Relaxed point defects in AgAl5S8 (R-3m)

Each is one defect in a periodic cell, named by the atoms that it adds and removes. Nearby atoms may have rearranged, and its site needn't be the most stable one. Unless it was free, the lattice is the bulk crystal's, which may come from another functional.

One Ag vacancy (Ag13Al70S112, charge -1), relaxed in r2SCAN+rVV10:
195
Lattice="-3.5597 -10.2761 11.7129 -10.6792 -2.0552 -11.7129 7.1195 -8.2208 -11.7129" pbc="T T T"
S -3.56 -10.276 -18.807
Al -3.56 -12.284 -17.613
Al -5.298 -9.271 -17.613
Al -1.821 -9.272 -17.614
S -3.56 -14.359 -16.455
S -7.096 -8.233 -16.455
S -0.023 -8.234 -16.456
S -5.232 -11.242 -16.107
S -1.885 -11.242 -16.108
S -3.56 -8.343 -16.108
Al -3.558 -10.276 -14.413
Ag -3.578 -14.393 -14.016
Ag -7.114 -8.201 -14.016
Ag 0.017 -8.233 -14.017
S -7.119 -12.335 -13.117
S 0.003 -12.33 -13.116
S -3.563 -6.165 -13.117
S -5.497 -15.533 -13.015
S -3.558 -12.144 -13.04
S -5.177 -9.343 -13.04
S -1.941 -9.34 -13.04
S 1.962 -9.326 -13.016
S -7.143 -5.969 -13.016
Al -5.358 -17.54 -11.681
Al -7.118 -14.403 -11.716
Al -8.896 -11.3 -11.716
Al -5.339 -11.305 -11.72
Al -1.777 -11.303 -11.72
Al 1.794 -11.294 -11.716
Al -3.56 -8.219 -11.72
Al 3.63 -8.202 -11.681
Al -8.95 -5.087 -11.681
Al -5.355 -5.131 -11.717
Al -1.778 -5.141 -11.716
S -5.303 -19.503 -10.372
S -3.582 -16.653 -10.387
S -8.736 -13.264 -10.398
S -5.503 -13.264 -10.395
S -1.622 -13.265 -10.396
S 1.616 -13.265 -10.398
S -7.117 -10.46 -10.396
S 0 -10.465 -10.395
S 5.302 -7.172 -10.372
S -9.071 -7.067 -10.387
S -5.176 -7.099 -10.396
S -1.94 -7.102 -10.396
S 1.974 -7.107 -10.387
S -3.559 -4.299 -10.398
S -10.678 -4.153 -10.372
S -7.119 -16.439 -10.315
S -3.559 -10.275 -10.318
S 3.559 -10.277 -10.316
S -7.117 -4.11 -10.315
Ag -3.563 -14.403 -9.431
Ag -7.133 -8.21 -9.43
Ag 0.015 -8.215 -9.43
Al -3.665 -18.557 -9.079
Al 3.663 -6.226 -9.078
Al -10.679 -6.044 -9.078
Al -7.121 -12.33 -9.03
Al -0.001 -12.333 -9.031
Al -3.558 -6.165 -9.03
Al -7.12 -16.444 -8.089
Al -0.012 -16.447 -8.082
Al -10.679 -10.263 -8.082
Al -3.559 -10.276 -8.088
Al 3.562 -10.275 -8.09
Al -7.122 -4.109 -8.089
Al 0.011 -4.117 -8.082
S -9 -17.528 -7.335
S -5.24 -17.527 -7.333
S -1.888 -17.531 -7.333
S -7.118 -14.264 -7.332
S -0.001 -14.267 -7.328
S -8.795 -11.361 -7.328
S -5.442 -11.363 -7.328
S -1.676 -11.362 -7.328
S 1.673 -11.364 -7.333
S 5.441 -11.359 -7.335
S -10.678 -8.096 -7.332
S -3.559 -8.102 -7.327
S 3.561 -8.105 -7.333
S -9 -5.196 -7.333
S -5.235 -5.199 -7.332
S -1.883 -5.198 -7.329
S 1.888 -5.2 -7.332
S -7.12 -1.939 -7.335
S -3.559 -14.389 -6.99
S -7.122 -8.22 -6.99
S 0.001 -8.219 -6.99
Al -1.789 -19.515 -5.869
Al -3.556 -16.455 -5.869
Al -8.9 -13.361 -5.857
Al -5.34 -13.363 -5.857
Al -1.778 -13.362 -5.856
Al 1.783 -13.357 -5.857
Al -7.123 -10.275 -5.856
Al 0.005 -10.274 -5.857
Al -12.447 -7.188 -5.869
Al -8.913 -7.189 -5.868
Al -5.343 -7.19 -5.857
Al -1.777 -7.19 -5.856
Al 1.791 -7.184 -5.869
Al -3.562 -4.108 -5.857
Al 3.557 -4.122 -5.868
S -7.119 -12.332 -4.723
S 0.002 -12.33 -4.722
S -3.56 -6.164 -4.723
S -0.003 -18.617 -4.391
S -9.004 -15.358 -4.389
S -5.233 -15.357 -4.386
S -1.883 -15.358 -4.384
S 1.883 -15.354 -4.391
S -3.56 -12.451 -4.384
S 3.563 -12.45 -4.388
S -10.679 -12.449 -4.392
S -12.56 -9.185 -4.392
S -8.798 -9.187 -4.383
S -5.444 -9.188 -4.385
S -1.675 -9.187 -4.384
S 1.679 -9.185 -4.387
S -7.124 -6.285 -4.387
S 0.004 -6.283 -4.385
S -5.237 -3.019 -4.388
S -1.883 -3.024 -4.392
S 1.886 -3.024 -4.389
Al -7.12 -16.446 -3.634
Al 0.004 -16.446 -3.628
Al -10.684 -10.276 -3.627
Al -3.559 -10.275 -3.632
Al 3.565 -10.275 -3.634
Al -7.122 -4.107 -3.634
Al 0.002 -4.105 -3.628
Al -10.677 -14.391 -2.677
Al -3.551 -14.397 -2.685
Al 3.565 -14.383 -2.677
Al -7.132 -8.221 -2.684
Al 0.007 -8.208 -2.684
Al -3.564 -2.052 -2.677
Ag -7.134 -12.343 -2.28
Ag 0.019 -12.339 -2.28
Ag -3.562 -6.146 -2.281
S 0.007 -16.447 -1.398
S -10.687 -10.28 -1.398
S -3.56 -10.276 -1.402
S 0 -4.102 -1.399
S -3.555 -16.263 -1.316
S 3.559 -16.262 -1.34
S -5.173 -13.456 -1.326
S -1.937 -13.458 -1.316
S 1.944 -13.481 -1.304
S -12.302 -13.449 -1.341
S -9.086 -13.439 -1.303
S -7.126 -10.09 -1.317
S 0.002 -10.083 -1.326
S -8.747 -7.286 -1.316
S -5.507 -7.288 -1.325
S -1.615 -7.28 -1.317
S 1.624 -7.277 -1.316
S -3.535 -3.907 -1.304
S -1.935 -1.117 -1.341
Al 1.798 -15.485 0.032
Al -1.764 -15.426 0.004
Al -10.75 -12.311 0.032
Al -3.557 -12.336 -0.002
Al -8.917 -9.256 0.004
Al -5.345 -9.248 -0.002
Al -1.777 -9.243 -0.002
Al -7.124 -6.165 -0.003
Al 0.003 -6.146 0.004
Al -1.727 -3.031 0.032
S 0.021 -14.6 1.325
S -9.094 -11.215 1.325
S -5.177 -11.211 1.316
S -1.941 -11.208 1.317
S -3.561 -8.407 1.317
S -1.605 -5.013 1.325
S -3.553 -14.391 1.398
S -7.127 -8.223 1.398
S 0.002 -8.212 1.398
Ag -7.134 -12.324 2.275
Ag 0.002 -12.347 2.275
Ag -3.546 -6.156 2.276
Al -3.56 -10.276 2.685
S -3.559 -12.213 4.378
S -5.237 -9.307 4.379
S -1.883 -9.307 4.378
S -7.123 -12.331 4.718
S 0.002 -12.333 4.718
S -3.558 -6.163 4.718
Al -5.344 -11.304 5.851
Al -1.777 -11.308 5.851
Al -3.557 -8.216 5.851
S -3.559 -10.275 6.973
Ag -3.558 -10.276 9.4
